Relaxed point defects in BeCd3S4 (Pmn21)

Each is one defect in a periodic cell, named by the atoms that it adds and removes. Nearby atoms may have rearranged, and its site needn't be the most stable one. Unless it was free, the lattice is the bulk crystal's, which may come from another functional.

Be in place of one S atom (Be9Cd24S31, charge +4), relaxed in r2SCAN+rVV10:
64
Lattice="7.8754 6.8359 -6.4781 7.8754 -6.8359 -6.4781 -7.8754 6.8359 -6.4781" pbc="T T T"
S 7.834 5.581 -17.408
Cd 9.868 4.616 -16.258
Cd 6.016 4.436 -16.189
Be 3.965 8.058 -16.206
S 11.756 1.249 -14.115
S 3.935 8.076 -14.144
S 6.106 4.63 -13.721
S 9.64 4.733 -13.736
S 1.784 11.437 -13.713
S 1.801 4.602 -13.584
Cd 5.888 2.218 -13.063
Be 7.842 5.615 -13.051
Cd 1.908 2.097 -12.963
Cd 9.778 2.368 -13.035
Cd 3.997 5.838 -13.019
Cd 1.97 9.054 -12.934
S 8.137 -1.121 -10.911
S 7.861 5.536 -10.948
S -0.04 5.578 -10.877
Be 9.844 0.029 -10.826
S 5.557 2.188 -10.555
S 3.98 -0.83 -10.513
S 11.666 -0.83 -10.519
S 9.937 2.013 -10.472
S -2.246 2.167 -10.503
S 3.99 6.07 -10.467
S 2.112 2.069 -10.422
S -2.239 8.928 -10.422
S 2.177 9.019 -10.43
Cd 2.1 4.517 -10.315
Cd -0.106 0.994 -9.8
Be 3.896 1.14 -9.798
Cd 5.876 4.564 -9.777
Cd 0.011 7.854 -9.831
Be 3.914 8.056 -9.757
Cd 5.843 -2.272 -9.729
Cd -1.993 4.55 -9.696
Cd 9.834 4.71 -9.71
Cd 7.536 1.135 -9.559
Cd 9.919 -2.592 -9.538
S 3.995 1.214 -7.696
S -3.973 7.997 -7.671
S 6.197 -2.176 -7.267
S -0.128 0.756 -7.289
S 6.256 4.503 -7.283
S 0.033 7.654 -7.28
S 7.907 0.774 -7.161
S -1.704 4.637 -7.169
Cd 4.018 -1.09 -6.574
Be 7.927 5.58 -6.558
Cd 5.938 -4.547 -6.537
Be 7.897 -1.213 -6.506
Cd -3.955 5.753 -6.549
Cd 4.56 6.044 -6.477
Cd 1.966 1.636 -6.424
Cd -1.979 2.221 -6.44
Cd 5.926 2.154 -6.41
Be -0.419 5.945 -6.372
S 3.962 -0.893 -4.042
S 2.139 1.994 -3.994
S -2.181 2.179 -3.952
Cd -0.098 0.915 -3.261
Be 3.918 1.063 -3.277
S -0.065 0.733 -0.754

Be in place of one S atom (Be9Cd24S31, charge -2), relaxed in r2SCAN+rVV10:
64
Lattice="7.8754 6.8359 -6.4781 7.8754 -6.8359 -6.4781 -7.8754 6.8359 -6.4781" pbc="T T T"
S 7.912 5.65 -17.338
Cd 5.94 4.573 -16.188
Be 3.983 7.987 -16.18
Cd 9.845 4.576 -16.142
S 4.052 1.237 -14.102
S 3.899 8.032 -14.079
S 6.22 4.549 -13.652
S 1.719 4.676 -13.742
S 1.728 11.474 -13.682
S 9.641 4.582 -13.617
Cd 9.9 2.102 -12.979
Cd 2.007 2.278 -12.996
Be 7.918 5.642 -12.966
Cd 3.971 5.714 -13.045
Cd 6.107 2.098 -12.915
Cd 1.929 9.061 -12.899
S 0.031 5.515 -10.949
S 7.889 5.599 -10.847
S 7.778 -1.264 -10.709
S 3.953 6.032 -10.558
S 2.234 2.196 -10.51
S 3.911 -0.785 -10.36
S 11.916 -0.801 -10.389
S 10.083 2.127 -10.437
S -2.147 2.169 -10.383
S 5.71 2.165 -10.41
S -2.104 8.97 -10.415
S 2.203 8.989 -10.382
Cd 9.944 -2.244 -9.791
Cd 0.052 7.713 -9.778
Cd 7.884 1.035 -9.685
Cd 0.091 1.084 -9.668
Be 3.901 1.227 -9.664
Cd -1.925 4.608 -9.685
Cd 5.844 4.637 -9.693
Cd 9.893 4.566 -9.736
Be 4.004 7.976 -9.744
Cd 5.795 -2.307 -9.609
Cd 2.005 4.553 -9.423
S 3.688 1.441 -7.576
S 4.057 8.047 -7.644
Be 1.552 5.444 -7.327
S 7.931 -6.013 -7.231
S 0.136 0.809 -7.157
S 7.822 0.837 -7.167
S 6.17 4.678 -7.181
S 0.233 7.169 -7.238
S 6.02 -2.123 -7.12
S -2.031 4.563 -7.123
Cd 1.549 3.23 -6.558
Cd 3.76 5.539 -6.582
Be 7.818 -1.177 -6.529
Cd 3.838 -0.835 -6.51
Cd -1.905 2.091 -6.486
Cd 5.799 2.259 -6.502
Be 7.888 5.662 -6.505
Cd 5.97 -4.589 -6.436
Cd -4.077 5.856 -6.407
Be -0.289 5.235 -6.268
S 2.253 2.183 -4.056
S 3.962 -0.807 -3.954
S -2.145 2.149 -3.96
Cd 0.104 1.074 -3.305
Be 3.97 1.2 -3.282

Be in place of one S atom (Be9Cd24S31, charge -4), relaxed in r2SCAN+rVV10:
64
Lattice="7.8754 6.8359 -6.4781 7.8754 -6.8359 -6.4781 -7.8754 6.8359 -6.4781" pbc="T T T"
S 7.774 5.549 -17.4
Cd 9.735 4.669 -16.149
Be 3.922 7.965 -16.133
Cd 5.909 4.552 -15.886
S 3.92 7.925 -14.037
S 1.626 4.693 -13.72
S 6.7 5.701 -13.744
S 7.614 0.913 -13.604
S 9.882 4.497 -13.611
S 1.72 11.387 -13.613
Cd 5.328 2.894 -13.164
Cd 1.875 2.259 -13.136
Cd 4.119 5.456 -13.037
Cd 9.707 2.076 -12.907
Cd 1.986 8.937 -12.896
Be 8.483 5.79 -12.771
S 7.846 -1.218 -10.878
S -0.014 5.599 -10.836
S 2.373 2.29 -10.665
S 7.985 5.566 -10.732
S 5.747 2.155 -10.562
S 3.896 6.046 -10.467
S 11.86 -0.859 -10.435
S 3.901 -0.789 -10.384
S -2.255 2.142 -10.431
S 10.042 2.109 -10.379
S -2.23 9.009 -10.403
S 2.12 9.014 -10.357
Be 4.006 1.265 -9.795
Cd 5.843 4.562 -9.813
Cd 5.861 -2.255 -9.719
Cd 9.868 -2.225 -9.744
Cd 7.829 1.033 -9.711
Cd -2.008 4.52 -9.693
Be 3.885 8.004 -9.688
Cd 0.313 1.113 -9.581
Cd 9.973 4.542 -9.631
Cd 1.994 4.572 -9.627
Cd -0.065 7.847 -9.632
S 3.916 1.367 -7.684
S -4.079 7.851 -7.686
S 3.862 7.938 -7.582
Be -0.225 0.577 -7.44
S 6.077 4.648 -7.265
S 6.115 -2.223 -7.186
S 7.803 0.795 -7.17
S -1.825 4.714 -7.183
S 1.635 4.551 -7.139
Cd 4.026 -0.911 -6.592
Cd -1.614 2.185 -6.562
Be -0.055 5.708 -6.55
Be 7.815 -1.201 -6.484
Cd 3.825 5.637 -6.482
Be 7.831 5.579 -6.497
Cd 5.827 -4.658 -6.43
Cd 1.561 1.48 -6.414
Cd 5.882 2.278 -6.434
Cd -3.984 5.728 -6.411
S 3.961 -0.818 -4.044
S 2.185 2.197 -3.968
S -2.288 2.189 -3.91
Cd -0.05 1.087 -3.311
Be 3.872 1.142 -3.271
S -0.085 0.761 -0.751

Be in place of one S atom (Be9Cd24S31, charge +1, atomic moments summing to 0.5 μB), relaxed in r2SCAN+rVV10:
64
Lattice="7.8754 6.8359 -6.4781 7.8754 -6.8359 -6.4781 -7.8754 6.8359 -6.4781" pbc="T T T"
S 7.877 5.649 -17.304
Cd 5.956 4.549 -16.133
Cd 9.816 4.57 -16.142
Be 4.007 8.091 -16.135
S 3.904 1.242 -14.063
S 11.844 1.235 -14.07
S 3.936 8.062 -14.038
S 6.108 4.666 -13.599
S 9.631 4.665 -13.608
S 1.749 11.449 -13.617
S 1.641 4.648 -13.492
S 7.874 0.842 -13.383
Cd 5.851 2.264 -12.872
Cd 9.9 2.265 -12.879
Be 7.871 5.645 -12.893
Cd 3.955 5.831 -12.89
Cd 1.954 9.044 -12.856
Be 0.002 12.45 -12.934
Cd 1.917 2.147 -12.811
Be -0.047 5.485 -12.434
S 7.884 5.579 -10.779
S 3.83 -0.723 -10.437
S 11.924 -0.747 -10.408
S 3.756 5.988 -10.372
S 5.631 2.23 -10.337
S 10.122 2.223 -10.344
S -2.139 2.342 -10.325
S 2.131 2.37 -10.311
S -2.063 8.938 -10.314
S 2.101 8.965 -10.329
S 7.871 -1.259 -10.152
Cd -1.406 4.891 -9.989
Cd 7.875 1.259 -9.846
Cd 1.46 4.916 -9.85
Cd 5.581 -2.34 -9.718
Cd 10.147 -2.342 -9.715
Cd -0.001 1.079 -9.703
Be 3.864 1.27 -9.659
Cd 5.795 4.674 -9.651
Cd 9.975 4.669 -9.655
Be -3.85 7.983 -9.705
Be 3.872 7.989 -9.716
Cd 0.037 7.537 -9.561
Be 7.864 -1.238 -8.115
S 3.935 1.227 -7.56
S 7.877 -6.075 -7.188
S -0.004 0.777 -7.166
S -1.742 4.68 -7.235
S 6.183 -2.198 -7.059
S 6.128 4.613 -7.133
S 1.747 4.675 -7.148
S 7.861 0.584 -6.919
Be -0.006 5.652 -6.808
Cd 1.908 2.249 -6.461
Cd -1.91 2.274 -6.481
Cd -3.93 5.79 -6.505
Cd 3.946 5.799 -6.477
Cd 3.899 -1.004 -6.409
Cd 5.909 2.213 -6.365
Cd 5.953 -4.695 -6.344
S 4.144 -0.852 -3.893
S -2.225 2.109 -3.947
S 2.244 2.105 -3.929
Cd 0.004 1.04 -3.232

Be in place of one S atom (Be9Cd24S31, charge -1, atomic moments summing to 0.5 μB), relaxed in r2SCAN+rVV10:
64
Lattice="7.8754 6.8359 -6.4781 7.8754 -6.8359 -6.4781 -7.8754 6.8359 -6.4781" pbc="T T T"
S 7.9 5.655 -17.344
Cd 5.884 4.607 -16.245
Cd 9.837 4.571 -16.158
S 4.016 1.22 -14.095
S 11.931 1.264 -14.133
S 3.881 7.979 -14.137
S 6.218 4.572 -13.699
S 1.732 4.658 -13.705
S 1.722 11.461 -13.68
S 9.639 4.59 -13.634
Cd 3.977 5.7 -13.051
Cd 9.888 2.126 -12.969
Be 7.925 5.65 -12.977
Cd 6.019 2.154 -12.919
Cd 1.995 2.262 -12.941
Cd 1.941 9.044 -12.919
S 7.921 5.621 -10.864
S 0.111 5.477 -10.85
S 7.775 -1.281 -10.685
S 11.842 -0.821 -10.561
S 4.044 6.063 -10.566
S 10.059 2.133 -10.438
S -2.164 2.157 -10.389
S 2.228 2.249 -10.441
S 5.716 2.151 -10.411
S -2.105 8.975 -10.392
S 2.208 8.982 -10.397
S 3.902 -0.773 -10.348
Be 11.829 1.122 -9.768
Cd 0.048 7.732 -9.764
Be 4.018 8.015 -9.754
Cd 9.933 -2.253 -9.743
Cd 7.887 1.021 -9.657
Cd 0.072 1.081 -9.686
Cd -1.936 4.601 -9.696
Cd 5.923 4.609 -9.716
Cd 9.909 4.572 -9.729
Cd 5.782 -2.288 -9.56
Be 3.898 1.232 -9.64
Cd 2.208 4.636 -9.431
S 3.689 1.445 -7.554
Be 1.508 5.413 -7.284
S 7.934 -6.018 -7.233
S 0.101 0.828 -7.168
S 6.174 4.648 -7.194
S 0.255 7.142 -7.211
S 6.043 -2.12 -7.068
S 7.826 0.809 -7.133
S -2.03 4.546 -7.128
Cd 3.827 5.619 -6.792
Be 7.855 -1.198 -6.46
Cd 3.837 -0.842 -6.507
Cd -1.975 2.074 -6.492
Cd 5.806 2.228 -6.476
Cd 1.459 3.116 -6.537
Be 7.885 5.661 -6.506
Cd 5.994 -4.588 -6.427
Cd -4.081 5.833 -6.396
Be -0.334 5.251 -6.226
S 2.252 2.199 -4.073
S 3.971 -0.799 -3.954
S -2.137 2.182 -3.961
Cd 0.1 1.087 -3.303
Be 3.967 1.204 -3.283

Be in place of one S atom (Be9Cd24S31, charge -3, atomic moments summing to 0.5 μB), relaxed in r2SCAN+rVV10:
64
Lattice="7.8754 6.8359 -6.4781 7.8754 -6.8359 -6.4781 -7.8754 6.8359 -6.4781" pbc="T T T"
S 7.877 5.7 -17.397
Be 3.894 7.971 -16.152
Cd 5.951 4.641 -16.116
Cd 9.764 4.642 -16.135
S 3.955 7.882 -14.052
S 6.789 5.56 -13.884
S 1.648 4.695 -13.708
S 7.62 0.922 -13.588
S 9.947 4.498 -13.589
S 1.74 11.391 -13.615
Cd 1.898 2.273 -13.047
Cd 5.304 2.872 -12.978
Cd 4.163 5.39 -13.027
Cd 9.729 2.066 -12.904
Cd 2.013 8.931 -12.922
Be 8.475 5.687 -12.761
S 7.855 -1.215 -10.883
S -0.004 5.617 -10.841
S 7.959 5.527 -10.74
S 11.831 -0.837 -10.467
S -2.346 2.23 -10.509
S 2.224 2.21 -10.536
S 3.906 6.041 -10.472
S 3.912 -0.81 -10.363
S 5.679 2.128 -10.437
S 10.013 2.108 -10.367
S -2.214 9.047 -10.359
S 2.136 9.017 -10.382
Cd 5.876 -2.301 -9.767
Cd 5.825 4.554 -9.754
Cd 9.855 -2.225 -9.727
Cd 7.806 1.014 -9.696
Be 3.923 1.224 -9.715
Cd -2.008 4.6 -9.698
Be 3.914 8.006 -9.739
Cd -0.043 1.255 -9.614
Cd 9.97 4.542 -9.633
Cd 2.002 4.574 -9.637
Cd -0.038 7.855 -9.616
S 3.862 1.342 -7.603
S -4.052 7.887 -7.644
S 3.877 7.954 -7.628
Be -0.197 0.48 -7.434
S 6.156 -2.221 -7.229
S 7.806 0.811 -7.155
S -1.811 4.708 -7.183
S 6.098 4.655 -7.211
S 1.634 4.541 -7.143
Cd -1.661 2.189 -6.746
Cd 4.102 -0.942 -6.555
Cd 5.85 -4.646 -6.512
Be 7.84 -1.191 -6.491
Be 7.867 5.614 -6.505
Be -0.031 5.718 -6.549
Cd 3.818 5.654 -6.524
Cd 1.548 1.483 -6.364
Cd 5.868 2.27 -6.413
Cd -3.981 5.743 -6.397
S 3.945 -0.779 -4.019
S -2.237 2.151 -4.036
S 2.174 2.196 -3.954
Cd -0.04 1.051 -3.298
Be 3.876 1.178 -3.234
S -0.05 0.776 -0.761

One Be vacancy (Be19Cd60S80, charge -2), relaxed in r2SCAN+rVV10:
159
Lattice="-15.7509 0 0 -7.8754 -6.8359 12.9563 -7.8754 13.6718 6.4781" pbc="T T T"
S -11.809 -0.806 2.527
S -3.942 -0.806 2.527
S -17.953 2.187 2.547
S -13.549 2.187 2.547
S -10.062 2.175 2.539
S -5.689 2.176 2.539
Cd -15.75 1.092 3.198
Cd -7.875 1.051 3.237
Be -11.82 1.193 3.231
Be -3.931 1.193 3.231
Cd -17.665 4.638 3.257
Cd -13.837 4.638 3.257
Cd -9.894 4.607 3.252
Cd -5.858 4.607 3.251
S -19.692 1.224 5.344
S -11.811 1.223 5.344
S -19.691 8.061 5.348
S -11.812 8.061 5.348
S -15.751 0.806 5.747
S -17.501 -2.17 5.783
S -14 -2.169 5.783
S -9.62 -2.174 5.788
S -6.13 -2.173 5.788
S -7.876 0.806 5.764
S -17.505 4.659 5.817
S -13.996 4.66 5.816
S -9.621 4.659 5.78
S -6.13 4.66 5.779
S -15.751 7.638 5.78
S -7.876 7.642 5.763
S -21.882 11.5 5.784
S -17.495 11.492 5.781
S -14.006 11.492 5.781
S -9.62 11.5 5.784
Be -15.751 -1.176 6.476
Be -7.875 -1.178 6.507
Cd -19.694 -1.033 6.483
Cd -11.807 -1.034 6.483
Cd -17.695 2.237 6.5
Cd -13.807 2.237 6.499
Cd -9.822 2.239 6.513
Cd -5.931 2.24 6.512
Be -15.751 5.651 6.496
Be -7.875 5.651 6.476
Cd -19.69 5.79 6.466
Cd -11.811 5.79 6.466
Cd -21.681 9.079 6.496
Cd -17.689 9.07 6.493
Cd -13.814 9.071 6.492
Cd -9.822 9.079 6.497
Be -15.751 12.49 6.473
Be -7.875 12.511 6.476
Cd -19.685 12.622 6.475
Cd -11.816 12.623 6.475
S -15.752 -1.231 8.588
S -7.876 -1.22 8.6
S -15.751 5.62 8.612
S -7.876 5.615 8.589
S -23.626 12.46 8.59
S -15.751 12.452 8.586
S -17.938 -4.652 9.027
S -13.563 -4.652 9.026
S -10.066 -4.666 9.022
S -5.685 -4.666 9.021
S -19.69 -0.795 8.993
S -11.813 -0.794 8.994
S -21.428 2.18 9.015
S -17.927 2.178 9.027
S -13.575 2.179 9.026
S -10.074 2.18 9.016
S -19.696 6.036 9.003
S -11.805 6.037 9.003
S -21.44 9.02 9.021
S -17.942 9.017 9.02
S -13.56 9.018 9.019
S -10.062 9.02 9.022
Cd -15.75 1.032 9.722
Be -19.683 1.191 9.724
Be -11.819 1.191 9.725
Cd -17.752 4.598 9.747
Cd -13.75 4.599 9.746
Cd -23.626 7.878 9.708
Cd -15.75 7.889 9.71
Be -19.689 8.025 9.713
Be -11.812 8.025 9.713
Cd -21.638 11.446 9.741
Cd -9.864 11.446 9.742
Cd -21.638 -2.233 9.824
Cd -17.761 -2.223 9.758
Cd -13.741 -2.223 9.758
Cd -9.864 -2.232 9.825
Cd -7.875 1.033 9.808
Cd -21.636 4.583 9.752
Cd -9.866 4.582 9.752
Cd -17.74 11.436 9.751
Cd -13.762 11.436 9.75
S -19.678 -5.649 11.821
S -11.824 -5.648 11.821
S -19.693 1.231 11.83
S -11.809 1.231 11.83
S -19.682 8.073 11.823
S -11.82 8.073 11.823
S -15.752 7.648 12.236
S -23.627 7.667 12.239
S -15.752 -6.025 12.252
S -7.876 -6.009 12.277
S -21.848 -2.171 12.266
S -17.488 -2.168 12.267
S -14.012 -2.167 12.267
S -9.652 -2.171 12.266
S -23.627 0.806 12.255
S -15.751 0.812 12.253
S -25.384 4.695 12.264
S -21.868 4.694 12.264
S -17.498 4.666 12.27
S -14.003 4.666 12.27
Cd -19.738 -1.082 12.925
Cd -11.762 -1.082 12.925
Cd -25.5 2.224 12.948
Cd -21.753 2.223 12.947
Be -23.626 5.67 12.947
Cd -17.714 -4.584 12.968
Cd -13.789 -4.583 12.967
Cd -21.659 -4.518 12.957
Cd -9.844 -4.518 12.957
Be -15.75 -1.184 12.955
Cd -17.716 2.23 12.981
Cd -13.786 2.231 12.98
Be -15.751 5.661 12.959
Cd -19.686 5.803 12.951
Cd -11.816 5.803 12.951
Cd -25.58 9.083 12.986
Cd -21.673 9.083 12.985
Cd -17.693 9.079 12.999
Cd -13.81 9.08 12.998
S -23.627 -1.244 15.027
S -15.751 -1.233 15.069
S -23.627 5.63 15.063
S -15.751 5.637 15.072
S -19.696 -0.801 15.482
S -11.807 -0.801 15.482
S -25.811 2.17 15.494
S -21.442 2.17 15.493
S -17.934 2.182 15.508
S -13.568 2.184 15.507
S -27.554 6.026 15.48
S -19.698 6.026 15.48
Cd -23.627 0.937 16.158
Cd -15.75 1.035 16.179
Be -27.557 1.185 16.182
Be -19.696 1.184 16.181
Cd -25.612 4.571 16.207
Cd -21.641 4.571 16.206
Cd -17.743 4.608 16.214
Cd -13.759 4.608 16.214
Cd -23.625 7.884 16.203
Cd -15.751 7.902 16.236
Be -27.564 8.016 16.192
Be -19.688 8.016 16.192
